Relaxed structures from a DFT study of interstitial H in amorphous In-Ga-Zn oxide (In:Ga:Zn = 3:1:2)

They can include metastable forms and reference structures, such as a clean host or a free molecule. Learned potentials proposed many of the starting structures, and made any amorphous part.

A periodic cell (Ga12HIn36O96Zn24, charge -1), relaxed in r2SCAN:
169
Lattice="12.8724 0 0 0 12.8724 0 0 0 12.8724" pbc="T T T"
O 8.378 9.362 0.108
O 0.715 2.949 0.176
O 8.854 5.122 0.252
O 4.683 2.141 0.359
In 2.381 11.758 0.433
Zn 8.144 11.311 0.451
O 4.406 11.337 0.563
In 11.441 12.005 0.56
Zn 2.345 1.973 0.709
Ga 11.841 2.591 0.95
In 5.606 0.35 1.051
O 11.867 4.827 1.053
Ga 7.097 5.339 1.078
Zn 8.336 2.374 1.191
Ga 11.948 8.774 1.326
O 7.57 7.074 1.417
Ga 4.749 7.47 1.529
O 12.055 0.787 1.567
Ga 0.881 4.527 1.63
O 10.538 7.571 1.585
In 4.673 3.821 1.72
O 2.938 7.452 1.673
Zn 10.096 4.896 1.778
O 6.987 3.724 1.927
O 10.092 2.84 1.995
O 2.589 3.661 2.023
O 11.29 10.424 1.951
O 2.278 0.474 2.052
In 7.469 9.033 2.055
O 7.213 11.064 2.062
O 7.341 1.079 2.241
O 5.344 5.824 2.221
Zn 4.543 10.608 2.339
O 0.368 8.838 2.615
O 5.46 8.796 2.607
O 12.701 3.001 2.754
O 5.059 12.452 2.957
O 1.066 5.673 3.204
In 0.481 0.916 3.321
O 4.862 2.515 3.37
O 9.239 5.418 3.376
In 1.941 7.864 3.474
Ga 10.954 2.818 3.638
O 3.268 9.918 3.625
In 3.629 0.884 3.674
In 6.915 2.665 3.749
In 9.887 7.34 3.655
In 7.103 12.392 3.67
O 8.607 8.94 3.807
In 12.403 10.12 4.05
Zn 2.427 3.959 4.105
Zn 5.66 5.853 4.203
O 0.781 11.857 4.151
O 11.541 1.31 4.599
O 8.874 11.812 4.645
O 2.064 1.975 4.652
O 8.945 2.63 4.674
O 11.608 7.496 4.726
In 4.88 8.916 4.718
O 4.084 4.794 4.772
O 3.442 7.355 4.806
In 12.735 5.705 4.939
O 6.363 10.61 4.886
O 11.254 4.096 5.024
O 6.836 4.377 5.1
Ga 8.173 10.178 5.076
Zn 10.546 12.595 5.149
O 6.759 0.998 5.209
O 1.048 9.033 5.235
O 6.194 7.388 5.277
In 2.305 10.823 5.278
In 8.993 4.713 5.352
O 3.597 12.614 5.523
O 1.684 4.971 5.839
O 9.219 6.772 5.842
O 11.447 10.999 5.757
Zn 5.206 3.838 6.044
Ga 8.216 1.623 6.122
Ga 3.232 6.032 6.084
Zn 5.213 11.618 6.179
O 4.087 9.997 6.408
In 11.2 2.47 6.521
In 2.714 1.338 6.645
O 9.799 0.875 6.688
Zn 10.889 7.215 6.776
In 7.55 7.486 6.804
O 8.426 9.618 6.83
O 12.723 6.488 7.001
O 4.57 2.405 7.123
Zn 10.271 10.237 7.166
O 0.042 0.933 7.298
O 9.473 3.905 7.285
In 0.77 8.456 7.28
O 1.49 10.72 7.296
O 4.4 5.196 7.369
O 2.67 7.367 7.554
Zn 0.993 5.05 7.723
O 11.524 8.899 7.704
O 7.501 2.16 7.773
O 12.359 3.693 7.786
Zn 4.143 8.685 7.804
In 12.665 11.786 7.826
O 6.241 12.024 7.753
O 2.022 2.858 7.866
O 7.458 5.806 8.12
O 6.204 8.6 8.145
In 5.713 1.102 8.267
O 10.708 11.711 8.442
O 3.367 0.369 8.471
Ga 0.443 2.246 8.516
Ga 7.852 3.885 8.486
Zn 9.621 0.633 8.608
O 10.275 6.576 8.671
In 7.362 10.554 8.657
In 3.684 3.756 8.783
Zn 5.654 5.751 8.778
In 2.833 11.266 8.945
In 10.855 4.525 9.033
H 6.03 8.163 9.009
O 10.658 2.175 9.214
O 6.027 3.862 9.447
O 2.037 5.099 9.4
O 3.417 9.317 9.502
O 0.581 8.281 9.575
In 11.217 8.184 9.713
O 8.928 9.667 9.714
Zn 8.664 6.389 9.79
In 2.569 7.173 9.809
O 0.881 11.528 9.763
O 8.454 12.59 9.834
O 4.76 6.923 9.911
O 8.918 4.375 9.979
O 5.537 1.173 10.33
O 0.446 2.062 10.321
O 6.234 10.25 10.524
In 10.144 11.342 10.502
Zn 3.48 0.955 10.571
O 12.271 4.728 10.61
O 3.423 3.042 10.745
O 3.888 11.751 10.729
Ga 11.466 1.831 10.809
Zn 5.786 12.158 10.889
O 11.399 9.807 11.023
O 11.613 0.042 11.137
O 7.609 7.187 11.145
Zn 0.694 0.032 11.157
In 1.361 3.92 11.183
Zn 7.672 9.149 11.187
In 0.593 9.82 11.179
O 10.493 6.962 11.345
Zn 8.252 0.668 11.524
In 5.692 3.034 11.453
Zn 5.735 6.609 11.545
In 4.334 9.754 11.469
Zn 9.171 3.758 11.783
O 2.284 0.64 12.088
O 7.763 2.413 12.15
In 12.137 6.048 12.247
O 10.738 2.636 12.254
O 2.401 9.688 12.303
O 6.836 12.526 12.436
O 9.579 12.163 12.475
O 5.803 4.903 12.567
In 2.166 7.481 12.642
O 0.019 8.071 12.725
O 5.015 8.066 12.659
O 0.426 11.396 12.702
O 1.342 5.471 12.778
In 9.111 7.321 12.841

A periodic cell (Ga12HIn36O96Zn24, charge -1), relaxed in HSE06:
169
Lattice="12.8724 0 0 0 12.8724 0 0 0 12.8724" pbc="T T T"
O 8.357 9.35 0.117
O 0.695 2.955 0.169
O 8.854 5.128 0.254
O 4.739 2.147 0.35
In 2.402 11.773 0.38
Zn 8.155 11.301 0.466
O 4.403 11.379 0.588
In 11.458 11.998 0.564
Zn 2.308 1.973 0.724
Ga 11.838 2.58 0.957
In 5.619 0.357 1.058
O 11.874 4.851 1.073
Ga 7.09 5.338 1.06
Zn 8.328 2.387 1.207
Ga 11.95 8.756 1.341
O 7.554 7.07 1.405
Ga 4.732 7.472 1.514
O 12.054 0.778 1.569
Ga 0.883 4.522 1.623
O 10.515 7.591 1.596
In 4.68 3.808 1.71
O 2.92 7.479 1.653
Zn 10.091 4.893 1.779
O 6.984 3.74 1.941
O 11.346 10.426 1.946
O 10.1 2.842 2.002
O 2.602 3.652 1.986
O 2.27 0.474 2.055
In 7.457 9.021 2.06
O 7.232 11.052 2.085
O 5.314 5.82 2.201
O 7.338 1.085 2.251
Zn 4.544 10.623 2.351
O 5.448 8.792 2.598
O 12.705 2.979 2.748
O 0.325 8.773 2.67
O 5.069 12.469 2.962
O 1.095 5.616 3.227
In 0.482 0.909 3.322
O 4.859 2.514 3.361
O 9.259 5.422 3.389
In 1.957 7.883 3.474
Ga 10.965 2.805 3.64
O 3.261 9.917 3.633
In 3.624 0.887 3.66
In 9.889 7.338 3.664
In 7.099 12.396 3.671
In 6.905 2.665 3.751
O 8.595 8.92 3.807
In 12.423 10.145 4.036
Zn 2.419 3.974 4.089
Zn 5.648 5.841 4.188
O 0.795 11.861 4.153
O 11.54 1.298 4.595
O 8.845 11.812 4.648
O 2.083 1.97 4.656
O 8.937 2.641 4.67
O 11.593 7.409 4.743
In 4.87 8.914 4.71
O 4.076 4.796 4.785
O 3.423 7.358 4.816
In 12.745 5.676 4.946
O 6.353 10.598 4.882
O 11.268 4.071 5.026
O 6.832 4.371 5.096
Ga 8.165 10.171 5.066
Zn 10.527 12.588 5.149
O 6.769 1.009 5.201
O 1.045 9.053 5.249
In 8.993 4.709 5.345
O 6.17 7.384 5.269
In 2.303 10.826 5.291
O 3.6 12.615 5.511
O 11.388 10.953 5.677
O 1.681 4.967 5.859
O 9.199 6.757 5.857
Ga 8.216 1.645 6.12
Zn 5.204 3.847 6.057
Ga 3.219 6.027 6.089
Zn 5.214 11.611 6.177
O 4.08 9.995 6.393
In 11.205 2.467 6.517
In 2.772 1.341 6.637
O 9.794 0.894 6.683
Zn 10.887 7.191 6.779
In 7.529 7.478 6.782
O 8.415 9.606 6.818
O 12.732 6.494 7.002
O 4.592 2.4 7.148
Zn 10.284 10.222 7.149
O 12.841 0.939 7.333
O 9.471 3.907 7.275
In 0.76 8.453 7.274
O 1.479 10.754 7.305
O 4.379 5.182 7.385
O 2.657 7.363 7.564
Zn 0.983 5.068 7.737
O 11.52 8.878 7.704
O 7.492 2.18 7.762
O 12.357 3.697 7.783
Zn 4.12 8.685 7.788
O 6.241 12.021 7.761
O 2.03 2.816 7.861
In 12.685 11.808 7.899
O 7.459 5.813 8.118
O 6.194 8.584 8.13
In 5.74 1.1 8.286
O 10.722 11.7 8.423
O 3.386 0.355 8.462
Ga 0.439 2.254 8.51
Ga 7.864 3.894 8.483
Zn 9.662 0.643 8.604
In 7.319 10.514 8.639
O 10.304 6.561 8.696
In 3.663 3.743 8.782
Zn 5.653 5.727 8.778
In 10.861 4.513 9.039
H 5.982 8.126 8.975
In 2.835 11.282 8.956
O 10.661 2.207 9.228
O 2.037 5.089 9.403
O 6.041 3.859 9.458
O 3.413 9.341 9.477
O 0.592 8.299 9.565
In 11.273 8.154 9.713
O 8.885 9.718 9.716
Zn 8.67 6.388 9.781
In 2.58 7.167 9.824
O 0.9 11.543 9.78
O 4.793 6.957 9.882
O 8.505 12.64 9.853
O 8.927 4.379 9.973
O 5.543 1.168 10.336
O 0.445 2.084 10.315
O 6.208 10.246 10.521
In 10.137 11.344 10.489
Zn 3.491 0.969 10.573
O 12.271 4.744 10.615
O 3.423 3.051 10.736
Ga 11.472 1.848 10.812
O 3.874 11.747 10.752
Zn 5.772 12.148 10.93
O 11.415 9.817 10.959
O 11.603 0.057 11.109
O 7.632 7.195 11.145
Zn 0.68 0.049 11.168
In 1.352 3.931 11.184
Zn 7.662 9.158 11.188
In 0.595 9.825 11.182
In 5.713 3.034 11.45
O 10.52 6.992 11.375
In 4.313 9.723 11.426
Zn 8.27 0.665 11.546
Zn 5.747 6.627 11.533
Zn 9.172 3.762 11.781
O 2.282 0.663 12.084
O 7.775 2.417 12.161
O 10.746 2.644 12.26
In 12.139 6.045 12.262
O 2.402 9.714 12.291
O 5.819 4.907 12.545
O 9.61 12.126 12.488
O 6.85 12.524 12.454
In 2.162 7.474 12.615
O 0.023 8.076 12.738
O 5.012 8.073 12.65
O 0.435 11.417 12.687
O 1.332 5.465 12.78
In 9.107 7.324 12.843
